Relaxed structures: amorphous SiO2/HfO2 with an oxide layer of 50% Ti and 50% W

Each slab has the added oxide between SiO2 below and HfO2 above. Learned potentials melted, quenched and relaxed it. DFT then relaxed only its middle, for up to 12 steps.

A slab (Hf24O116Si24Ti4W4), relaxed in r2SCAN:
172
Lattice="10.5 0 0 0 10.5 0 0 0 30" pbc="T T F"
O 3.696 0.195 5.318
O 1.957 2.213 5.355
O 0.95 10.071 5.404
O 6.264 9.827 5.518
O 7.103 7.134 5.691
O 8.821 9.131 5.701
Si 2.177 0.62 5.778
O 6.562 4.452 5.786
O 9.173 5.46 5.782
O 1.336 4.87 5.872
O 0.394 7.495 6.033
O 3.919 3.954 6.13
Si 7.304 8.705 6.146
Si 5.102 0.3 6.174
Si 2.313 3.588 6.222
Si 7.601 5.665 6.228
Si 10.387 9.056 6.189
O 5.554 1.892 6.294
Si 0.138 5.901 6.382
Si 5.445 3.518 6.588
O 2.238 0.575 7.386
O 10.259 9.547 7.731
O 4.855 10.169 7.658
O 2.057 3.175 7.769
O 6.982 8.707 7.759
O 7.612 5.646 7.85
O 0.058 5.784 7.997
O 5.776 3.847 8.178
Si 1.889 1.726 8.454
Si 5.565 8.991 8.524
O 4.657 7.613 8.564
O 0.335 1.472 8.85
Si 6.919 4.729 8.982
O 2.072 7.062 9.009
Si 10.296 10.442 9.06
Si 0.828 6.078 9.378
O 3.065 1.597 9.512
O 7.906 3.612 9.631
Si 3.572 7.06 9.633
O 8.881 0.009 9.853
O 5.779 9.516 10.025
O 1.448 4.753 10.123
O 3.87 5.547 10.141
O 0.911 9.814 10.106
O 6.48 5.743 10.175
O 10.304 6.752 10.463
Si 2.799 4.731 11.035
O 3.559 7.944 10.966
Si 3.388 1.749 11.066
Si 8.303 3.494 11.201
O 4.91 1.228 11.294
Si 8.701 0.416 11.428
Si 5.697 10.303 11.431
O 3.372 3.303 11.46
O 9.569 4.453 11.461
O 8.662 2.008 11.614
Si 1.119 10.23 11.674
O 2.144 1 11.785
Si 6.755 5.697 11.784
Si 9.63 6.043 11.766
O 8.121 6.569 12.049
O 7.241 10.406 11.953
O 7.086 4.125 12.096
O 10.071 10.433 12.204
Si 3.46 8.553 12.442
O 2.496 5.487 12.456
O 1.929 9.122 12.546
O 4.741 9.555 12.504
O 5.54 6.234 12.677
O 0.062 6.201 13.094
O 0.926 3.602 13.418
Si 1.284 5.207 13.507
O 3.638 7.639 13.759
O 1.214 1.172 14.313
W 4.876 6.399 14.511
O 4.863 4.532 14.564
Ti 0.977 2.996 15.125
O 1.657 5.275 15.089
O 6.34 6.914 15.152
O 5.517 9.404 15.197
O 10.225 9.514 15.331
O 9.759 3.93 15.491
O 5.345 1.656 15.717
O 2.717 2.898 15.755
W 0.949 0.23 15.872
Ti 4.442 3.347 15.888
O 2.857 10.291 15.918
W 4.671 0.021 16.148
O 3.822 6.513 16.09
O 9.048 6.506 16.401
O 0.345 1.778 16.576
Ti 2.254 5.884 16.895
W 9.501 4.891 16.979
Hf 9.796 8.346 16.986
O 1.124 7.165 17.101
O 0.845 4.408 17.404
O 4.507 4.087 17.451
O 7.996 4.082 17.495
O 8.153 9.254 17.456
O 0.726 9.8 17.617
O 5.072 10.191 17.871
O 2.677 5.564 18.94
O 9.607 5.46 18.958
O 9.794 8.095 19.136
O 2.711 0.235 19.325
O 6.25 5.415 19.315
O 6.145 2.888 19.425
O 2.705 3.042 19.368
O 9.757 3.011 19.382
O 2.746 8.281 19.374
O 6.127 8.283 19.418
Hf 7.955 9.341 19.399
Hf 1.024 4.199 19.488
Hf 4.496 4.249 19.488
Hf 7.874 4.143 19.614
O 9.576 0.083 19.744
Hf 4.38 9.483 19.689
Hf 1.001 9.599 19.674
O 6.968 0.382 20.181
Hf 2.76 1.637 20.811
Hf 2.682 6.839 20.752
Hf 6.2 6.815 20.792
Hf 9.7 6.813 20.755
Hf 9.828 1.694 20.864
Ti 6.088 1.75 20.902
O 0.94 5.68 20.883
O 4.375 5.724 20.925
O 4.552 0.538 20.979
O 8.044 5.613 21.04
O 1.043 0.511 21.134
O 0.907 8.205 21.245
O 8.051 8.175 21.196
O 7.94 2.773 21.263
O 0.974 2.996 21.269
O 4.454 3.014 21.285
O 4.433 8.204 21.317
O 2.705 1.795 22.933
O 6.21 1.795 22.933
O 9.709 1.794 22.934
O 2.713 7.045 22.933
O 6.215 7.045 22.929
O 9.71 7.044 22.932
O 2.714 4.322 23.133
O 6.216 4.323 23.13
O 9.713 4.322 23.131
O 2.713 9.574 23.127
O 6.211 9.572 23.124
O 9.713 9.572 23.127
Hf 0.962 3.21 23.419
Hf 4.465 3.212 23.417
Hf 7.963 3.21 23.419
Hf 0.963 8.461 23.414
Hf 4.462 8.461 23.413
Hf 7.962 8.46 23.412
Hf 2.711 0.548 24.517
Hf 6.211 0.545 24.516
Hf 9.711 0.547 24.517
Hf 2.714 5.796 24.519
Hf 6.216 5.8 24.517
Hf 9.713 5.796 24.519
O 0.96 1.842 24.891
O 4.459 1.843 24.889
O 7.961 1.843 24.894
O 0.962 4.65 24.947
O 4.466 4.653 24.944
O 7.964 4.653 24.944
O 0.964 7.092 24.887
O 4.465 7.093 24.886
O 7.962 7.096 24.89
O 0.962 9.901 24.939
O 4.462 9.901 24.94
O 7.96 9.902 24.936

A slab (Hf24O116Si24Ti4W4), relaxed in r2SCAN:
172
Lattice="10.5 0 0 0 10.5 0 0 0 30" pbc="T T F"
O 8.274 3.358 5.274
O 6.327 1.685 5.356
O 5.627 4.313 5.59
O 10.084 5.055 5.684
O 4.597 10.316 5.716
O 1.891 0.118 5.814
Si 6.782 3.162 5.846
O 0.167 2.249 5.989
Si 9.652 3.538 6.13
O 1.067 7.062 6.136
O 9.786 10.264 6.115
O 9.02 7.674 6.156
O 7.184 9.766 6.218
Si 5.993 0.391 6.284
O 3.303 5.57 6.431
O 3.271 8.268 6.356
Si 3.222 9.884 6.436
Si 0.534 0.724 6.518
Si 10.114 6.482 6.494
Si 8.67 9.215 6.646
Si 2.508 6.942 6.848
Si 4.653 4.762 6.855
O 6.888 3.154 7.474
O 4.352 3.371 7.692
O 9.363 3.619 7.713
O 5.704 0.952 7.807
O 5.41 5.811 7.821
O 3.261 10.345 7.988
O 0.81 0.624 8.148
O 9.987 6.098 8.086
Si 5.638 2.513 8.28
O 8.748 9.251 8.268
O 2.224 7.022 8.44
Si 9.175 4.836 8.752
O 6.569 7.898 8.766
Si 2.168 0.381 9.037
O 7.698 5.417 9.016
Si 6.348 6.304 9.021
Si 7.718 8.859 9.427
Si 1.868 7.904 9.766
O 1.81 9.489 9.81
O 5.73 2.636 9.863
O 2.56 1.551 9.99
O 6.987 10.119 10.098
O 9.803 4.449 10.203
O 2.73 4.07 10.407
O 5.618 5.968 10.44
O 0.537 7.308 10.412
O 8.551 8.108 10.553
O 3.081 7.496 10.881
Si 2.606 2.612 11.214
O 4.61 9.75 11.202
Ti 2.652 5.525 11.413
Si 9.798 7.661 11.447
Si 5.587 2.518 11.476
Si 6.181 10.161 11.5
Si 9.975 4.825 11.8
O 4.053 2.413 11.913
O 6.325 1.192 12.009
Si 5.657 5.392 11.974
Si 3.655 8.707 11.995
O 6.287 3.877 12.077
O 1.066 5.24 12.094
O 9.3 6.274 12.091
O 1.424 2.537 12.242
O 4.095 5.31 12.457
O 10.272 8.762 12.494
O 6.76 9.079 12.535
O 2.327 9.358 12.518
O 9.365 3.72 12.774
O 6.509 6.388 12.885
O 4.505 7.986 13.14
Si 0.965 9.391 13.436
Si 6.12 7.882 13.452
O 0.731 0.398 13.786
O 8.85 1.545 13.956
Hf 0.276 2.311 13.969
Ti 7.968 2.993 14.22
O 0.935 4.377 14.511
O 1.204 8.389 14.675
O 6.293 2.534 14.865
O 6.633 7.997 14.923
O 9.087 3.665 15.47
O 9.378 6.39 15.652
O 0.802 2.162 15.892
W 0.314 5.257 15.913
O 4.052 8.249 16.1
O 8.883 9.448 16.247
O 1.684 6.319 16.325
Hf 8.009 7.683 16.336
Ti 2.1 8.3 16.279
O 2.515 10.111 16.393
O 5.333 0.212 16.526
O 3.94 2.348 16.452
W 5.772 2.064 16.67
O 7.704 1.746 16.914
O 6.157 4.045 16.979
Hf 2.203 1.542 17.246
Hf 9.481 2.478 17.329
O 0.254 4.273 17.382
O 6.569 6.683 17.461
W 4.26 9.43 17.49
O 0.122 0.748 17.736
O 0.769 8.388 17.715
Ti 9.841 9.576 17.773
O 8.396 4.203 18.242
O 8.785 7.845 18.195
W 6.782 5.108 18.323
O 3.087 8.169 18.304
O 5.674 2.037 18.509
O 3.25 0.182 18.606
O 5.645 9.163 18.628
O 2.211 2.73 18.809
O 9.455 2.386 19.4
O 5.637 4.509 19.521
Hf 1.579 7.269 19.452
O 9.258 9.78 19.578
O 2.707 5.749 19.734
O 10.409 6.087 19.726
O 7.865 5.953 19.919
Hf 9.024 7.657 20.141
Hf 2.35 3.966 20.349
Hf 9.234 4.349 20.261
Hf 5.84 2.535 20.445
O 7.185 0.836 20.598
Hf 5.909 9.774 20.58
Hf 2.773 0.054 20.677
Hf 9.428 0.875 20.73
O 0.884 0.743 20.797
O 4.555 0.899 20.792
O 0.639 8.301 20.869
O 3.955 8.898 20.971
O 4.043 3.304 21.08
O 7.635 3.365 21.062
O 0.498 3.631 21.056
O 7.427 8.505 21.052
O 2.322 4.691 22.662
O 5.823 4.696 22.664
O 9.314 4.696 22.664
O 2.322 9.94 22.658
O 5.823 9.944 22.659
O 9.313 9.945 22.659
O 2.325 2.165 22.853
O 5.827 2.167 22.859
O 9.324 2.169 22.857
O 2.324 7.414 22.855
O 5.824 7.417 22.859
O 9.323 7.417 22.857
Hf 0.575 3.28 23.145
Hf 4.075 3.281 23.145
Hf 7.574 3.285 23.148
Hf 0.575 8.529 23.141
Hf 4.076 8.53 23.142
Hf 7.574 8.534 23.145
Hf 2.325 0.693 24.241
Hf 5.825 0.694 24.244
Hf 9.323 0.695 24.243
Hf 2.325 5.944 24.245
Hf 5.825 5.945 24.249
Hf 9.323 5.946 24.248
O 0.573 4.65 24.616
O 4.074 4.649 24.618
O 7.572 4.652 24.626
O 0.572 9.899 24.61
O 4.074 9.899 24.613
O 7.573 9.901 24.621
O 0.576 1.84 24.67
O 4.074 1.84 24.671
O 7.576 1.842 24.671
O 0.575 7.092 24.671
O 4.074 7.092 24.672
O 7.576 7.093 24.673

A slab (Hf24O116Si24Ti4W4), relaxed in r2SCAN:
172
Lattice="10.5 0 0 0 10.5 0 0 0 30" pbc="T T F"
O 10.432 10.447 5.109
O 2.629 0.649 5.209
O 0.204 5.222 5.207
O 7.85 9.579 5.232
O 2.8 4.302 5.326
O 0.784 2.546 5.387
O 5.471 4.987 5.438
O 8.093 5.905 5.397
O 6.049 7.687 5.591
O 9.876 7.841 5.56
O 5.212 10.276 5.606
Si 1.084 0.961 5.69
Si 1.238 4.073 5.788
Si 9.383 9.387 5.802
O 4.524 2.376 5.922
Si 6.55 6.152 5.905
Si 9.622 6.257 5.907
Si 4.257 4.004 6.021
Si 6.425 9.243 5.989
Si 4.026 0.804 6.078
O 1.032 0.646 7.278
O 1.184 4.244 7.4
O 9.28 9.691 7.407
O 6.723 6.075 7.499
O 9.85 6.064 7.526
O 3.598 0.367 7.611
O 4.113 4.438 7.579
O 6.734 9.429 7.592
Si 2.177 0.593 8.4
O 7.815 1.216 8.446
Si 0.467 5.274 8.42
Si 8.024 10.09 8.355
O 5.628 2.714 8.725
Si 4.76 4.031 9.016
O 2.177 2.001 9.145
O 1.526 6.334 9.104
Si 6.699 6.294 9.099
O 1.878 9.896 9.408
O 8.234 6.639 9.54
Si 6.784 1.914 9.552
O 10.366 4.409 9.623
O 5.88 5.013 9.632
O 10.262 8.39 9.792
O 8.006 9.397 9.798
O 5.933 7.465 9.899
O 3.672 3.765 10.197
Si 8.756 8.014 10.212
O 7.639 2.945 10.497
Si 0.894 9.3 10.52
O 6.096 0.876 10.599
Si 2.635 2.57 10.568
Si 2.01 6.704 10.632
O 3.617 6.693 10.627
Si 4.865 7.596 11.117
O 4.786 9.211 11.144
Si 0.374 4.341 11.164
O 1.711 8.162 11.307
O 1.358 3.091 11.387
O 3.219 1.37 11.457
O 0.313 10.479 11.494
O 1.223 5.653 11.571
O 8.637 7.853 11.805
Si 5.739 10.341 11.805
O 9.543 4.179 11.996
W 7.726 3.715 12.219
O 7.132 5.298 12.251
O 7.166 9.912 12.508
O 5.159 7.19 12.674
O 6.155 2.824 12.764
Si 3.315 0.923 13.022
Si 8.281 8.867 12.996
Si 0.413 0.158 13.138
O 4.819 0.291 13.075
O 2.029 10.474 13.418
O 9.793 9.433 13.534
O 10.453 1.473 13.936
O 8.425 3.099 13.868
O 3.434 2.204 13.982
O 2.73 6.53 14.033
Ti 5.03 3.107 14.186
O 4.677 4.867 14.289
O 7.931 8.01 14.313
Ti 4.54 6.83 14.363
O 0.69 4.123 14.554
W 9.839 3.01 15.087
O 5.233 8.544 15.198
Ti 9.707 8.056 15.294
Ti 1.945 5.548 15.352
O 0.355 6.647 15.491
O 6.088 6.319 15.711
O 5.808 3.09 15.817
O 8.989 4.404 15.92
O 2.935 3.93 16.037
O 10.372 9.424 16.082
W 6.702 8.133 16.183
O 8.825 1.842 16.27
O 3.478 6.416 16.344
O 7.62 9.7 16.285
Hf 4.866 4.817 16.539
O 8.575 7.25 16.608
O 0.69 2.842 16.712
Hf 9.76 5.699 17.343
Hf 9.22 0.023 17.415
O 1.263 5.335 17.465
O 2.987 1.627 17.65
Hf 7.444 2.858 17.718
W 2.153 3.192 17.693
O 6.251 4.615 17.935
O 6.22 8.135 17.892
O 0.586 0.587 18.044
O 6.089 1.513 18.038
O 1.241 8.254 18.156
O 3.632 8.553 18.209
O 3.575 4.573 18.319
O 9.025 4.126 18.372
Hf 2.73 6.686 18.459
Hf 2.343 10.116 18.506
O 8.714 1.474 18.792
O 9.213 9.344 19.025
O 9.605 6.392 19.254
O 1.403 2.909 19.451
O 4.491 6.626 19.575
Hf 5.144 8.63 19.604
Hf 0.052 8.102 19.737
O 4.018 10.461 19.696
Hf 5.337 4.702 19.843
Hf 5.432 1.46 19.882
Hf 10.39 1.5 19.865
O 6.973 3.281 19.92
O 4.311 3.026 20.216
O 1.674 6.693 20.171
O 1.282 10.019 20.242
Hf 8.749 4.658 20.301
O 6.516 10.101 20.265
O 7.164 6.03 20.446
O 9.579 2.925 20.926
O 5.366 8.273 21.679
O 10.475 5.114 21.775
O 5.369 4.971 21.897
O 0.13 8.218 21.881
O 0.236 1.071 21.95
O 5.497 1.317 22.03
O 2.762 4.82 22.032
O 2.685 8.282 21.973
O 2.702 1.164 22.119
Hf 1.862 3.028 22.26
O 7.957 4.521 22.322
Hf 1.655 6.482 22.279
Hf 1.573 9.979 22.343
Hf 6.689 9.977 22.266
Hf 6.898 6.347 22.45
O 7.933 8.373 22.493
O 8.008 0.888 22.918
Hf 6.809 2.826 23.408
Hf 4.172 8.255 23.387
Hf 9.536 4.706 23.506
Hf 4.292 4.956 23.541
Hf 9.594 8.048 23.544
Hf 4.224 1.069 23.64
Hf 9.769 1.369 23.639
O 3.448 3.033 23.71
O 0.532 3.032 23.786
O 0.342 6.458 23.848
O 5.521 6.785 23.824
O 5.467 9.792 23.836
O 3.029 6.573 23.877
O 2.917 9.915 23.949
O 8.402 6.398 23.967
O 10.44 9.943 23.992
O 8.62 2.978 24.348
O 5.98 4.311 24.328
O 5.75 1.759 24.648

A slab (Hf24O116Si24Ti4W4), relaxed in r2SCAN:
172
Lattice="10.5 0 0 0 10.5 0 0 0 30" pbc="T T F"
O 8.019 7.15 5.303
O 6.321 9.27 5.408
O 5.318 6.712 5.555
O 4.869 4.063 5.696
O 8.17 0.663 5.758
O 5.598 1.404 5.93
Si 6.573 7.713 5.881
O 0.346 6.641 5.95
O 3.066 2.214 6.108
Si 6.651 0.181 6.195
O 2.818 5.676 6.201
O 0.367 1.914 6.346
Si 4.449 5.534 6.295
Si 9.285 6.987 6.341
Si 4.62 2.615 6.428
O 8.524 3.012 6.527
Si 9.27 1.555 6.623
O 1.88 10.378 6.673
Si 1.857 1.486 6.905
Si 1.638 6.504 6.952
O 9.398 8.479 6.994
O 8.886 5.684 7.224
O 2.342 7.92 7.272
O 6.735 7.722 7.501
Si 8.494 4.187 7.64
O 6.513 10.289 7.793
O 9.37 0.597 7.946
O 4.791 5.529 7.891
Si 1.972 9.331 7.907
O 4.869 2.918 8.029
Si 9.541 9.507 8.25
O 7.057 4.287 8.34
O 1.124 5.967 8.418
O 2.27 1.735 8.493
Si 6.81 8.898 8.611
O 9.59 3.572 8.668
Si 5.484 4.293 8.685
O 0.569 9.319 8.743
O 3.149 9.835 8.899
O 8.344 9.015 9.215
Si 3.045 0.819 9.612
Si 1.505 5.425 9.891
O 5.902 8.833 9.913
O 4.536 1.344 10.002
O 3.05 4.982 10.027
Si 9.435 3.948 10.239
O 5.334 4.018 10.265
O 8.519 5.288 10.343
O 0.461 4.427 10.606
O 4.195 7.295 10.787
O 2.173 0.892 10.982
Si 5.019 2.559 10.985
O 8.899 2.845 11.266
Si 3.412 6.012 11.287
O 1.717 6.433 11.269
Si 5.565 8.024 11.268
O 6.729 6.922 11.512
O 6.404 2.171 11.691
Si 7.881 5.84 11.746
O 3.765 2.73 11.996
Si 2.777 1.478 12.393
Si 7.664 2.93 12.38
O 7.349 4.532 12.538
O 9.166 6.49 12.492
O 4.108 5.5 12.6
O 5.326 8.901 12.572
Ti 0.357 5.884 12.769
O 3.631 0.318 13.064
O 1.625 2.059 13.358
O 0.121 4.238 13.523
Si 4.822 9.956 13.746
O 8.01 2.258 13.774
O 1.01 6.962 13.919
O 6.087 0.412 14.078
Si 1.334 3.39 14.23
O 2.559 4.457 14.179
O 5.237 3.402 14.377
W 4.49 4.925 14.43
O 5.868 6.101 14.537
O 4.259 9.304 15.077
O 9.135 7.427 15.236
O 8.703 0.035 15.299
W 7.409 1.128 15.251
O 1.25 9.107 15.367
Ti 7.27 6.917 15.624
W 0.351 7.614 15.719
O 1.229 3.148 15.838
O 6.537 8.388 16.082
O 3.893 5.102 16.199
O 1.021 5.933 16.269
O 7.684 2.41 16.532
Ti 2.14 4.558 16.63
O 6.358 0.416 16.737
Hf 4.972 9.278 16.998
O 7.208 5.999 17.052
Ti 1.893 9.943 17.074
O 3.402 0.529 17.23
O 0.558 0.554 17.16
O 3.247 8.206 17.447
O 0.248 8.07 17.464
Hf 7.299 1.528 18.376
O 2.217 4.723 18.418
O 5.506 7.84 18.604
O 5.01 2.321 18.659
O 9.103 2.518 18.657
O 8.678 0.076 18.792
O 8.621 7.779 18.827
O 5.086 10.343 18.84
O 2.009 2.11 18.895
O 8.84 5.227 18.915
O 5.248 5.289 18.897
Hf 3.684 6.721 18.946
O 1.917 10.078 19.022
Hf 0.047 1.149 19.07
Hf 7.062 6.434 19.099
W 3.64 1.203 19.181
Hf 10.285 6.649 19.17
O 1.747 7.096 19.348
O 7.049 2.76 20.05
Hf 1.883 3.828 20.342
Hf 8.891 3.789 20.292
Hf 5.312 3.887 20.31
Hf 8.647 9.206 20.328
Hf 5.444 9.107 20.411
O 0.176 2.691 20.538
O 3.684 8.035 20.515
Hf 1.714 8.785 20.495
O 3.616 2.669 20.598
O 0.173 5.21 20.709
O 7.007 7.882 20.671
O 10.335 7.952 20.674
O 3.636 0.178 20.779
O 3.49 5.244 20.768
O 7.041 5.17 20.799
O 0 10.443 20.75
O 7.002 10.469 20.813
O 1.802 4.104 22.459
O 5.297 4.105 22.462
O 8.807 4.108 22.462
O 1.797 9.355 22.454
O 5.307 9.356 22.455
O 8.802 9.357 22.455
O 1.806 1.383 22.643
O 5.3 1.384 22.648
O 8.803 1.383 22.648
O 5.302 6.631 22.65
O 1.803 6.629 22.652
O 8.8 6.632 22.65
Hf 0.054 0.264 22.935
Hf 3.552 0.266 22.933
Hf 7.052 0.266 22.936
Hf 0.051 5.513 22.945
Hf 3.552 5.513 22.945
Hf 7.051 5.516 22.942
Hf 1.804 2.848 24.041
Hf 5.301 2.849 24.043
Hf 8.805 2.849 24.041
Hf 1.802 8.099 24.039
Hf 5.303 8.1 24.039
Hf 8.802 8.103 24.04
O 0.056 4.141 24.419
O 3.548 4.139 24.418
O 7.052 4.142 24.413
O 0.051 9.393 24.41
O 3.55 9.39 24.401
O 7.054 9.395 24.411
O 0.056 1.699 24.461
O 3.552 1.696 24.468
O 7.052 1.702 24.464
O 3.554 6.949 24.471
O 0.05 6.951 24.467
O 7.05 6.952 24.468

A slab (Hf24O116Si24Ti4W4), relaxed in r2SCAN:
172
Lattice="10.5 0 0 0 10.5 0 0 0 30" pbc="T T F"
O 5.676 0.878 5.234
O 5.989 3.707 5.366
O 4.788 8.552 5.449
O 7.83 5.786 5.641
O 5.156 6.067 5.996
Si 5.959 2.256 6.116
Si 6.423 5.077 6.142
O -0.001 6.681 6.088
O 2.629 6.923 6.128
Si 5.198 10.013 6.053
Si 4.192 7.309 6.356
O 2.158 2.069 6.51
O 1.403 4.589 6.505
Si 8.938 6.659 6.496
O 8.448 8.192 6.489
O 8.978 0.225 6.724
O 7.445 2.252 6.739
O 3.774 10.405 6.722
Si 1.363 6.176 6.828
O 10.113 2.678 7.032
O 6.44 9.789 7.074
O 4.737 2.256 7.216
Si 1.163 3.161 7.192
Si 3.377 1.341 7.306
Si 8.837 1.728 7.336
Si 8.029 9.513 7.282
O 6.666 4.734 7.736
O 8.926 6.031 8.007
O 4.245 7.67 7.953
O 1.363 6.406 8.456
O 6.693 7.176 8.577
O 1.645 3.34 8.747
Si 7.486 5.762 8.69
O 2.813 1.052 8.803
O 8.643 1.626 8.944
O 8.263 9.516 8.892
Si 5.213 7.354 9.194
Si 2.153 2.202 9.752
O 5.296 8.875 9.841
Si 8.354 0.29 9.865
O 7.538 4.99 10.075
Si 1.201 6.274 10.075
O 4.764 6.433 10.4
O 0.809 1.734 10.509
O 0.843 7.789 10.549
O 6.979 0.306 10.708
O 0.067 5.292 10.674
O 3.11 2.863 10.863
O 9.543 10.427 10.91
O 2.482 5.858 11.036
Si 5.791 9.759 11.083
O 4.558 0.249 11.533
O 1.687 10.09 11.527
Si 0.355 0.626 11.562
Si 7.574 4.886 11.684
Si 3.763 6.648 11.692
Si 1.395 8.499 11.871
O 8.89 4.007 12.107
O 7.685 6.446 12.141
O 2.999 8.105 12.12
Si 10.383 4.64 12.17
O 6.269 4.215 12.349
O 6.046 8.768 12.322
Si 2.61 3.059 12.406
O 1.105 3.63 12.473
Ti 3.39 10.485 12.809
O 4.66 6.312 12.97
O 0.014 0.842 13.081
O 2.651 1.576 13.074
O 0.42 8.56 13.124
O 3.677 3.927 13.214
O 10.361 5.697 13.404
Ti 6.755 7.387 13.363
O 7.998 0.793 13.899
Hf 9.403 9.815 13.888
W 5.284 4.534 14.013
O 8.024 8.343 14.099
O 4.241 10.306 14.385
O 6.607 5.754 14.474
O 5.99 3.012 14.754
Si 10.172 5.633 15.019
Ti 7.384 1.714 15.232
O 0.335 4.228 15.522
O 4.387 5.171 15.478
O 0.357 6.971 15.621
O 8.715 5.666 15.671
O 10.119 9.577 15.66
O 2.104 10.174 15.771
Si 3.664 0.11 15.907
O 2.757 7.693 15.92
O 8.734 2.584 16.04
O 5.822 7.521 16.121
O 6.827 0.251 16.24
W 1.134 8.582 16.151
O 3.906 1.639 16.363
Hf 7.192 6.046 16.844
O 4.436 9.611 16.932
O 0.898 1.82 16.959
W 10.376 3.162 17.041
Hf 3.981 6.564 17.001
Ti 6.204 9.23 16.968
O 6.299 4.219 17.404
Hf 4.468 3.046 17.617
O 7.903 8.069 17.563
O 3.429 4.735 17.675
O 0.978 8.571 17.867
O 0.79 4.276 18.131
O 8.463 5.381 18.398
O 5.529 6.591 18.393
O 9.196 2.671 18.552
O 2.588 6.77 18.747
O 9.262 10.29 18.729
O 6.426 9.66 18.809
O 5.821 2.194 18.852
O 2.645 10.232 18.865
Hf 7.474 3.573 19.061
O 3.176 2.817 19.225
W 8.307 8.811 19.215
Hf 2.362 4.843 19.465
O 9.846 7.863 19.661
Hf 2.135 8.613 19.719
Hf 6.118 0.717 20.19
Hf 2.417 1.174 20.202
Hf 9.559 1.201 20.218
Hf 9.283 5.995 20.199
O 0.7 2.206 20.342
O 7.442 7.448 20.264
Hf 5.338 6.822 20.362
O 7.713 2.067 20.463
O 3.992 8.192 20.469
O 0.608 5.198 20.585
O 4.171 5.151 20.594
O 7.7 4.767 20.7
O 7.842 10.045 20.737
O 0.853 10.057 20.704
O 4.265 0.375 20.75
O 2.444 0.941 22.34
O 5.944 0.945 22.341
O 9.437 0.946 22.341
O 2.445 6.191 22.339
O 5.943 6.194 22.339
O 9.436 6.195 22.34
O 2.449 3.665 22.531
O 5.949 3.668 22.537
O 9.448 3.67 22.537
O 2.45 8.916 22.532
O 5.95 8.919 22.537
O 9.447 8.92 22.537
Hf 0.699 4.782 22.823
Hf 4.199 4.783 22.824
Hf 7.697 4.785 22.826
Hf 0.699 10.032 22.824
Hf 4.2 10.033 22.825
Hf 7.697 10.035 22.828
Hf 2.449 2.196 23.924
Hf 5.949 2.197 23.927
Hf 9.448 2.199 23.926
Hf 2.449 7.445 23.922
Hf 5.949 7.446 23.925
Hf 9.448 7.448 23.925
O 0.695 0.903 24.294
O 4.199 0.903 24.296
O 7.694 0.906 24.301
O 0.701 3.344 24.35
O 0.695 6.153 24.292
O 4.198 6.152 24.295
O 7.694 6.155 24.298
O 0.701 8.593 24.349
O 4.197 3.344 24.351
O 7.7 3.348 24.352
O 4.198 8.594 24.351
O 7.7 8.597 24.353
